Relaxed structures: amorphous Hf38Al33Ta29 oxide

A learned potential made each cell by melting and quenching, and DFT then relaxed it at 0 K.

A cell of the glass, with its volume free (Al11Hf13O65Ta9), relaxed in r2SCAN+rVV10:
98
Lattice="10.7021 0 0 0 10.7021 0 0 0 10.7021" pbc="T T T"
O 4.443 7.601 0.131
O 5.775 4.949 0.199
O 9.045 8.456 0.347
O 1.448 0.96 0.577
O 4.761 2.804 0.6
O 9.619 5.881 0.919
O 0.949 8.261 0.854
O 10.176 2.769 1.046
Hf 7.59 5.25 1.035
O 4.036 0.28 1.108
O 6.971 1.125 1.15
Hf 7.924 9.817 1.371
O 9.391 0.492 1.527
O 1.881 3.318 1.638
Ta 3.568 4.086 1.593
Al 10.008 7.55 1.599
Ta 5.264 1.388 1.878
O 6.099 9.28 1.853
Hf 4.949 7.664 2.071
Hf 0.337 1.324 2.237
O 3.901 5.776 2.249
O 6.854 6.626 2.38
Al 1.612 8.694 2.431
O 7.69 3.809 2.485
O 8.945 8.641 2.739
O 3.255 8.519 2.917
O 4.413 2.957 3.027
O 0.441 7.482 3.135
O 0.738 10.093 3.113
O 10.153 4.999 3.482
O 5.54 0.985 3.749
O 10.333 2.282 3.92
Ta 8.787 3.742 3.951
O 5.135 7.315 4.161
Hf 7.261 7.275 4.368
Ta 10.164 9.149 4.482
O 6.888 9.178 4.641
O 1.857 4.572 4.658
Ta 0.616 5.944 4.679
O 7.893 2.102 4.75
Al 4.706 2.378 4.776
O 7.94 5.167 4.838
O 9.111 10.675 4.849
O 9.281 7.568 5.038
Ta 3.624 8.149 5.002
O 1.953 7.319 5.098
Hf 6.931 0.332 5.186
Al 9.599 1.667 5.448
O 3.075 1.913 5.444
O 3.594 9.922 5.419
O 4.443 4.077 5.612
Al 2.703 3.594 5.822
O 0.589 9.569 5.896
O 5.404 1.384 6.195
O 9.391 3.421 6.173
O 6.71 6.597 6.221
O 10.533 5.668 6.309
Al 3.808 0.551 6.592
O 4.189 7.44 6.672
O 10.699 1.394 6.787
Hf 8.46 5.54 6.874
Hf 5.235 5.45 6.965
O 7.524 10.6 7.072
Al 0.878 10.662 7.278
O 1.875 3.878 7.352
O 6.817 4.442 7.731
O 8.633 7.429 7.669
O 2.476 0.52 7.794
Hf 10.634 3.306 7.786
O 4.803 10.089 7.752
O 4.35 4.102 8.429
Ta 6.511 0.116 8.588
O 9.352 4.725 8.551
Hf 4.286 8.309 8.644
O 0.335 9.684 8.643
O 5.141 6.483 8.694
O 2.433 7.253 8.685
O 7.432 1.855 8.875
Al 2.631 4.146 9.005
O 6.366 8.821 9.098
O 5.057 1.361 9.277
Ta 8.183 8.085 9.314
O 10.348 2.069 9.357
Hf 6.046 3.307 9.387
O 10.464 7.116 9.426
O 2.413 2.542 9.646
Ta 1.209 8.336 9.579
O 0.837 4.373 9.705
O 2.888 9.449 9.781
Al 10.179 5.479 9.931
Hf 3.142 0.737 9.972
O 7.636 6.522 10.033
O 7.976 10.368 9.955
Al 4.573 5.976 10.232
O 3.163 4.991 10.53
Hf 8.741 1.785 10.579
O 7.797 3.567 10.567
Al 0.938 2.75 10.669

A cell of the glass, with its volume free (Al10Hf12O64Ta10), relaxed in r2SCAN+rVV10:
96
Lattice="10.5698 0 0 0 10.5698 0 0 0 10.5698" pbc="T T T"
O 3.115 7.399 0.213
Al 4.412 3.362 0.333
O 8.023 4.612 0.303
Hf 8.995 6.413 0.337
O 9.576 1.679 0.375
Ta 1.389 4.8 0.356
O 2.664 10.338 0.387
Hf 1.145 1.033 0.734
O 1.507 3.064 0.985
O 7.376 10.478 1.058
O 10.19 4.847 1.204
Ta 8.796 3.161 1.304
O 4.916 6.561 1.597
O 1.308 8.222 1.73
O 7.068 2.732 1.841
O 7.786 6.767 1.922
O 4.221 3.151 2.082
O 2.453 5.514 2.063
Ta 3.086 7.451 2.216
O 3.862 9.199 2.379
O 0.82 0.605 2.611
Ta 7.538 9.938 2.834
O 9.599 2.876 2.953
Al 3.618 4.529 3.048
O 9.305 9.531 3.026
Hf 6.329 6.594 3.195
Hf 5.824 2.425 3.415
O 6.276 8.68 3.433
Hf 0.282 8.319 3.545
Al 0.24 1.839 3.658
O 5.351 4.748 3.655
O 4.468 0.853 3.766
O 7.149 0.871 3.759
O 9.867 6.745 3.86
O 4.357 7.253 3.95
O 2.094 7.522 4.013
O 1.686 2.661 4.231
Ta 4.217 9.363 4.248
O 2.778 4.93 4.535
O 7.194 3.299 4.689
O 7.332 5.94 4.861
O 2.642 10.205 4.889
O 9.96 1.307 5.142
Hf 3.138 1.694 5.218
Al 9.12 5.9 5.19
O 4.734 2.936 5.257
O 10.113 4.333 5.301
Al 3.036 6.533 5.287
Al 1.365 4.32 5.442
O 0.415 9.102 5.423
O 5.424 9.889 5.602
Ta 5.992 4.44 5.817
O 8.27 9.588 5.831
Al 9.836 10.298 5.95
Hf 8.754 2.838 5.963
O 4.819 5.959 6.115
O 3.47 8.124 6.183
O 1.597 5.873 6.495
O 2.002 3.146 6.626
O 7.428 1.442 6.675
O 9.622 6.655 6.684
O 7.741 4.463 6.848
Hf 1.95 9.449 6.825
Ta 6.816 10.233 6.837
O 2.589 0.818 6.98
Al 4.797 7.397 7.164
O 0.202 0.116 7.431
O 6.235 8.305 7.532
O 5.585 3.675 7.62
Ta 1.015 1.937 7.742
O 9.876 2.708 7.651
O 5.329 0.526 8.037
Ta 0.271 6.242 8.012
O 0.944 8.04 8.151
O 4.074 6.688 8.544
Al 5.793 2.151 8.565
O 2.929 9.367 8.646
O 7.692 9.99 8.605
Hf 7.34 4.497 8.942
O 9.114 5.688 8.946
O 1.025 4.645 9.048
Al 6.919 8.315 9.24
O 7.361 2.53 9.27
O 1.644 1.773 9.411
O 6.623 6.539 9.541
Hf 4.274 10.381 9.711
O 4.647 1.895 9.997
Hf 1.577 8.572 10.121
O 5.47 8.892 10.113
O 5.628 4.448 10.212
Ta 4.745 6.227 10.204
O 8.478 8.338 10.238
Hf 8.748 10.411 10.199
O 0.464 6.777 10.268
O 3.347 4.734 10.426
O 0.125 9.992 10.398

A cell of the glass, with its volume free (Al10Hf12O64Ta10), relaxed in r2SCAN+rVV10:
96
Lattice="10.6062 0 0 0 10.6062 0 0 0 10.6062" pbc="T T T"
Ta 9.697 9.041 0.057
O 7.951 4.92 0.202
O 7.881 9.448 0.261
O 0.031 0.118 0.689
O 4.87 4.78 0.718
O 4.695 10.514 0.705
O 10.591 7.617 0.799
Hf 1.345 4.253 0.98
O 6.321 2.304 1.094
Hf 6.652 0.129 1.16
O 3.19 8.331 1.294
Al 3.076 10.119 1.312
O 2.453 5.856 1.562
Al 8.452 5.267 1.9
O 2.927 3.197 2.02
O 8.236 1.209 2.077
Al 9.763 0.411 2.183
O 0.472 2.971 2.303
O 10.249 5.498 2.329
O 8.001 6.934 2.294
O 9.422 9.266 2.279
Al 4.282 4.271 2.369
O 2.572 0.461 2.629
O 5.117 7.248 2.649
Al 7.148 2.62 2.709
Ta 10.178 7.586 2.789
Al 1.902 1.992 2.993
O 8.386 3.9 2.974
Hf 3.042 7.195 2.992
O 6.525 9.638 2.971
O 5.801 3.851 3.19
O 1.262 8.088 3.266
Ta 6.634 7.671 3.535
O 0.097 0.722 3.584
O 3.631 5.284 3.729
O 6.444 1.515 3.913
Hf 10.44 4.076 3.974
O 9.517 7.258 4.483
O 1.644 2.786 4.639
O 6.73 6.159 4.614
Al 6.142 4.565 4.764
O 1.147 5.603 4.755
O 3.363 7.51 4.94
Ta 6.377 0.016 4.956
O 9.495 2.572 4.956
O 8.321 10.205 5.018
O 4.39 10.376 5.071
Ta 9.833 0.728 5.272
O 6.059 8.589 5.301
O 9.539 4.907 5.678
Hf 3.053 5.535 5.681
Al 10.426 6.422 5.799
O 7.07 3.593 5.923
O 4.793 4.501 5.925
O 0.859 0.6 6.177
Ta 4.053 8.922 6.182
O 3.909 2.009 6.269
Ta 2.08 2.145 6.517
O 2.224 9.071 6.619
O 6.366 0.962 6.701
O 8.932 1.376 6.913
Hf 8.844 3.423 6.885
O 10.022 7.812 6.87
Hf 5.497 2.911 7.132
O 2.464 4.042 7.102
O 4.123 6.899 7.076
O 1.157 6.142 7.328
O 7.306 6.842 7.413
O 0.398 2.876 7.549
Al 8.553 7.985 7.769
O 4.547 9.613 7.898
O 7.982 9.579 7.886
Hf 1.165 8.183 7.95
Ta 5.634 6.492 8.091
O 2.401 1.145 8.198
O 9.537 4.776 8.287
Ta 7.781 0.742 8.406
O 7.332 2.824 8.427
Ta 1.027 4.508 8.528
O 5.634 4.692 8.455
O 0.144 9.544 9.042
O 4.751 2.424 9.085
Hf 4.202 0.449 9.304
O 2.42 7.715 9.334
O 9.276 1.094 9.443
O 9.048 7.437 9.398
Hf 0.779 1.002 9.516
O 6.333 0.507 9.631
O 2.561 4.993 9.671
Al 9.16 5.695 9.737
O 5.293 7.158 9.757
O 1.078 2.931 10.033
Hf 6.071 3.604 10.236
O 0.191 5.328 10.246
O 2.442 0.116 10.37
Hf 3.453 6.669 10.558
